Relaxed point defects in Fe3Ir13 (Im-3m)

Each is one defect in a periodic cell, named by the atoms that it adds and removes. Nearby atoms may have rearranged, and its site needn't be the most stable one. Unless it was free, the lattice is the bulk crystal's, which may come from another functional.

One Fe vacancy (Fe11Ir52, net moment 10.8 μB), relaxed in r2SCAN:
63
Lattice="0 7.6468 -7.6132 -7.6468 0 -7.6132 -15.2935 15.2935 -15.2264" pbc="T T T"
Ir -21.023 21.027 -26.646
Ir -21.024 19.117 -24.75
Ir -19.112 21.025 -24.746
Ir -21.029 17.202 -22.841
Ir -17.205 17.202 -22.838
Ir -21.029 15.292 -20.941
Ir -17.205 15.295 -20.941
Ir -15.294 17.203 -20.936
Ir -13.377 19.117 -20.93
Ir -17.185 13.357 -19.033
Ir -13.402 13.357 -19.033
Fe -15.294 15.281 -19.033
Ir -13.377 17.207 -19.033
Ir -15.294 9.558 -17.125
Ir -17.195 11.47 -17.14
Ir -13.392 11.47 -17.14
Ir -15.294 13.382 -17.125
Ir -11.475 13.379 -17.133
Ir -13.382 15.295 -17.125
Ir -9.558 15.292 -17.125
Ir -15.294 17.203 -17.13
Ir -11.466 17.208 -17.133
Ir -13.382 9.555 -15.225
Ir -9.558 9.555 -15.228
Fe -15.294 11.47 -15.235
Fe -11.47 11.47 -15.226
Fe -7.647 11.47 -15.218
Ir -13.382 13.385 -15.225
Ir -9.558 13.385 -15.228
Fe -11.47 15.294 -15.226
Ir -7.647 5.737 -13.323
Ir -13.382 7.648 -13.328
Ir -9.558 7.646 -13.328
Ir -11.466 9.562 -13.32
Ir -7.647 9.558 -13.328
Ir -9.548 11.47 -13.313
Ir -5.745 11.47 -13.313
Ir -11.466 13.379 -13.32
Ir -7.647 13.382 -13.328
Ir -9.564 5.733 -11.42
Fe -11.47 7.647 -11.42
Fe -7.647 7.659 -11.42
Ir -9.539 9.583 -11.42
Ir -5.755 9.583 -11.42
Ir -11.441 11.47 -11.42
Ir -3.852 11.47 -11.42
Ir -9.563 3.823 -9.523
Ir -7.647 5.737 -9.517
Ir -5.735 7.646 -9.511
Ir -1.912 7.648 -9.511
Ir -3.828 9.562 -9.52
Fe -3.823 3.823 -7.613
Ir -5.735 5.738 -7.615
Ir -1.911 5.738 -7.612
Ir -7.647 7.647 -7.613
Fe -3.823 7.647 -7.613
Ir -3.828 1.915 -5.707
Ir -1.916 3.823 -5.703
Ir -3.828 5.732 -5.707
Fe -3.823 0 -3.807
Ir -1.917 1.914 -3.807
Fe 0 3.823 -3.807
Ir 0 0 0

One Ir vacancy (Fe12Ir51, net moment 14 μB), relaxed in r2SCAN:
63
Lattice="0 7.6468 -7.6132 -7.6468 0 -7.6132 -15.2935 15.2935 -15.2264" pbc="T T T"
Ir -21.022 21.022 -26.653
Ir -21.037 19.123 -24.772
Ir -19.123 21.037 -24.772
Ir -19.117 17.213 -24.742
Ir -17.213 19.117 -24.742
Ir -17.196 17.196 -22.84
Ir -21.029 15.294 -20.95
Ir -15.294 21.029 -20.95
Ir -15.265 13.384 -20.936
Ir -17.201 15.295 -20.943
Ir -13.384 15.265 -20.936
Ir -15.295 17.201 -20.943
Fe -15.294 11.466 -19.023
Ir -11.466 11.466 -19.027
Ir -17.196 13.372 -19.043
Ir -13.375 13.375 -19.026
Fe -19.113 15.294 -19.043
Fe -15.295 15.295 -19.029
Fe -11.466 15.294 -19.023
Ir -13.372 17.196 -19.043
Fe -15.294 19.113 -19.043
Ir -15.295 9.554 -17.123
Ir -11.463 9.551 -17.12
Ir -13.375 11.462 -17.121
Ir -9.551 11.463 -17.12
Ir -15.294 13.382 -17.116
Ir -11.462 13.375 -17.121
Ir -17.2 15.293 -17.129
Ir -13.382 15.294 -17.116
Ir -9.554 15.295 -17.123
Ir -15.293 17.2 -17.129
Ir -7.648 7.648 -15.226
Ir -13.386 9.517 -15.226
Ir -9.544 9.544 -15.226
Fe -15.291 11.469 -15.226
Fe -11.463 11.463 -15.226
Ir -13.383 13.383 -15.226
Ir -9.517 13.386 -15.226
Fe -11.469 15.291 -15.226
Ir -11.477 5.744 -13.294
Ir -9.554 7.646 -13.324
Ir -11.463 9.551 -13.333
Ir -7.646 9.554 -13.324
Ir -13.375 11.462 -13.332
Ir -9.551 11.463 -13.333
Ir -5.744 11.477 -13.294
Ir -11.462 13.375 -13.332
Ir -9.549 5.725 -11.41
Fe -7.648 7.648 -11.424
Ir -5.725 9.549 -11.41
Ir -9.562 9.562 -11.421
Ir -11.466 11.466 -11.426
Ir -7.618 5.737 -9.516
Ir -5.737 7.618 -9.516
Ir -5.742 1.94 -7.613
Fe -3.843 3.843 -7.613
Fe -7.604 3.862 -7.613
Ir -1.94 5.742 -7.613
Ir -7.618 7.618 -7.613
Fe -3.862 7.604 -7.613
Ir -3.824 1.919 -5.711
Ir -1.919 3.824 -5.711
Ir -1.915 1.915 -3.805
